Relaxed crystal structures

Si2H2S3 (P-421c), relaxed in r2SCAN+D4:
{"group": "P-42_1c", "cell": {"a": 7.697, "c": 8.765}, "sites": [["Si", "8e", 0.0658, 0.2071, 0.1334], ["H", "8e", 0.1103, 0.3572, 0.23], ["S", "4c", 0, 0, 0.285], ["S", "8e", 0.1498, 0.7079, 0.9984]]}

SiH3Cl (Cmc21), relaxed in r2SCAN+D4:
{"group": "Cmc2_1", "cell": {"a": 6.904, "b": 5.555, "c": 8.377}, "sites": [["Cl", "4a", 0, 0.3206, 0], ["Si", "4a", 0, 0.0691, 0.1839], ["H", "4a", 0, 0.8288, 0.1093], ["H", "8b", 0.1767, 0.1129, 0.2783]]}

H6Si2O (P21), relaxed in r2SCAN+D4:
{"group": "P2_1", "cell": {"a": 4.358, "b": 7.54, "c": 6.784, "beta": 109.88}, "sites": [["O", "2a", 0.271, 0, 0.2044], ["Si", "2a", 0.089, 0.1763, 0.0741], ["Si", "2a", 0.551, 0.9332, 0.4215], ["H", "2a", 0.8063, 0.1128, 0.8972], ["H", "2a", 0.319, 0.2761, -0.0015], ["H", "2a", 0.9742, 0.2919, 0.2124], ["H", "2a", 0.8173, 0.0655, 0.493], ["H", "2a", 0.684, 0.7624, 0.3793], ["H", "2a", 0.403, 0.9071, 0.5863]]}

H6Si2O (P21), relaxed in r2SCAN+D3:
{"group": "P2_1", "cell": {"a": 4.327, "b": 7.503, "c": 6.744, "beta": 109.65}, "sites": [["O", "2a", 0.2705, 0, 0.2041], ["Si", "2a", 0.088, 0.1773, 0.0734], ["Si", "2a", 0.5519, 0.9336, 0.4222], ["H", "2a", 0.8042, 0.1134, 0.8961], ["H", "2a", 0.3199, 0.2774, -0.0027], ["H", "2a", 0.972, 0.2933, 0.2126], ["H", "2a", 0.8189, 0.067, 0.4931], ["H", "2a", 0.6867, 0.762, 0.3801], ["H", "2a", 0.4026, 0.9074, 0.5881]]}

Si2NH7 (P21), relaxed in r2SCAN+D4:
{"group": "P2_1", "cell": {"a": 5.364, "b": 7.321, "c": 6.858, "beta": 120.31}, "sites": [["N", "2a", 0.3648, 0, 0.0951], ["Si", "2a", 0.1265, 0.1775, 0.0401], ["Si", "2a", 0.6048, 0.8975, 0.3483], ["H", "2a", 0.4072, 0.9755, -0.0308], ["H", "2a", 0.8796, 0.1579, 0.8079], ["H", "2a", 0.0338, 0.1709, 0.2102], ["H", "2a", 0.2588, 0.3598, 1.0561], ["H", "2a", 0.4733, -0.098, 0.4935], ["H", "2a", 0.6553, 0.7056, 0.307], ["H", "2a", -0.1081, 0.9882, 0.4707]]}

H2SiO (R-3), relaxed in r2SCAN+D4:
{"group": "R-3", "cell": {"a": 9.7, "c": 12.665}, "sites": [["Si", "18f", 0.5298, 0.8202, 0.0001], ["O", "18f", 0.3713, 0.839, -0.0097], ["H", "18f", 0.6058, 0.8755, 0.1043], ["H", "18f", 0.6413, 0.9019, 0.9126]]}

H2SiO (I-4), relaxed in r2SCAN+D4:
{"group": "I-4", "cell": {"a": 6.764, "c": 8.458}, "sites": [["Si", "8g", 0.2755, 0.8206, -0.019], ["O", "8g", 0.2685, 0.0526, 0.0305], ["H", "8g", 0.3865, 0.7111, 0.1032], ["H", "8g", 0.3698, 0.7992, 0.8248]]}

H2SiO (P21/m), relaxed in r2SCAN+D4:
{"group": "P2_1/m", "cell": {"a": 4.468, "b": 7.636, "c": 9.471, "beta": 109.87}, "sites": [["Si", "2e", 1.0037, 0.25, 0.0406], ["Si", "4f", 0.9006, 0.4442, 0.2963], ["O", "4f", 0.9662, 0.4225, 0.1373], ["O", "2e", 0.8177, 0.25, 0.3472], ["H", "2e", 0.3249, 0.25, 0.0291], ["H", "2e", 0.7517, 0.25, 0.8929], ["H", "4f", 0.1923, 0.5128, 0.411], ["H", "4f", 0.6289, 0.5627, 0.2753]]}

H2SiO (P21/m), relaxed in r2SCAN:
{"group": "P2_1/m", "cell": {"a": 4.696, "b": 7.846, "c": 9.64, "beta": 110.84}, "sites": [["Si", "2e", 0.0043, 0.25, 0.0427], ["Si", "4f", 0.902, 0.4399, 0.2917], ["O", "4f", 0.964, 0.4182, 0.1358], ["O", "2e", 0.8451, 0.25, 0.3476], ["H", "2e", 0.3147, 0.25, 0.0369], ["H", "2e", 0.7678, 0.25, 0.8938], ["H", "4f", 0.1739, 0.5176, 0.404], ["H", "4f", 0.6291, 0.5462, 0.2662]]}

H2SiO (Cmcm), relaxed in r2SCAN+D4:
{"group": "Cmcm", "cell": {"a": 7.76, "b": 4.629, "c": 5.306}, "sites": [["H", "8g", 0.1564, 0.3809, 0.25], ["Si", "4c", 0, 0.1986, 0.25], ["O", "4a", 0, 0, 0]]}

H2SiO (I41), relaxed in r2SCAN+D4:
{"group": "I4_1", "cell": {"a": 9.502, "c": 4.49}, "sites": [["Si", "8b", 0.9688, 0.2961, 0], ["O", "8b", 0.8524, 0.3983, 0.1519], ["H", "8b", 0.0787, 0.2659, 0.2226], ["H", "8b", 1.0269, 0.3663, 0.7339]]}
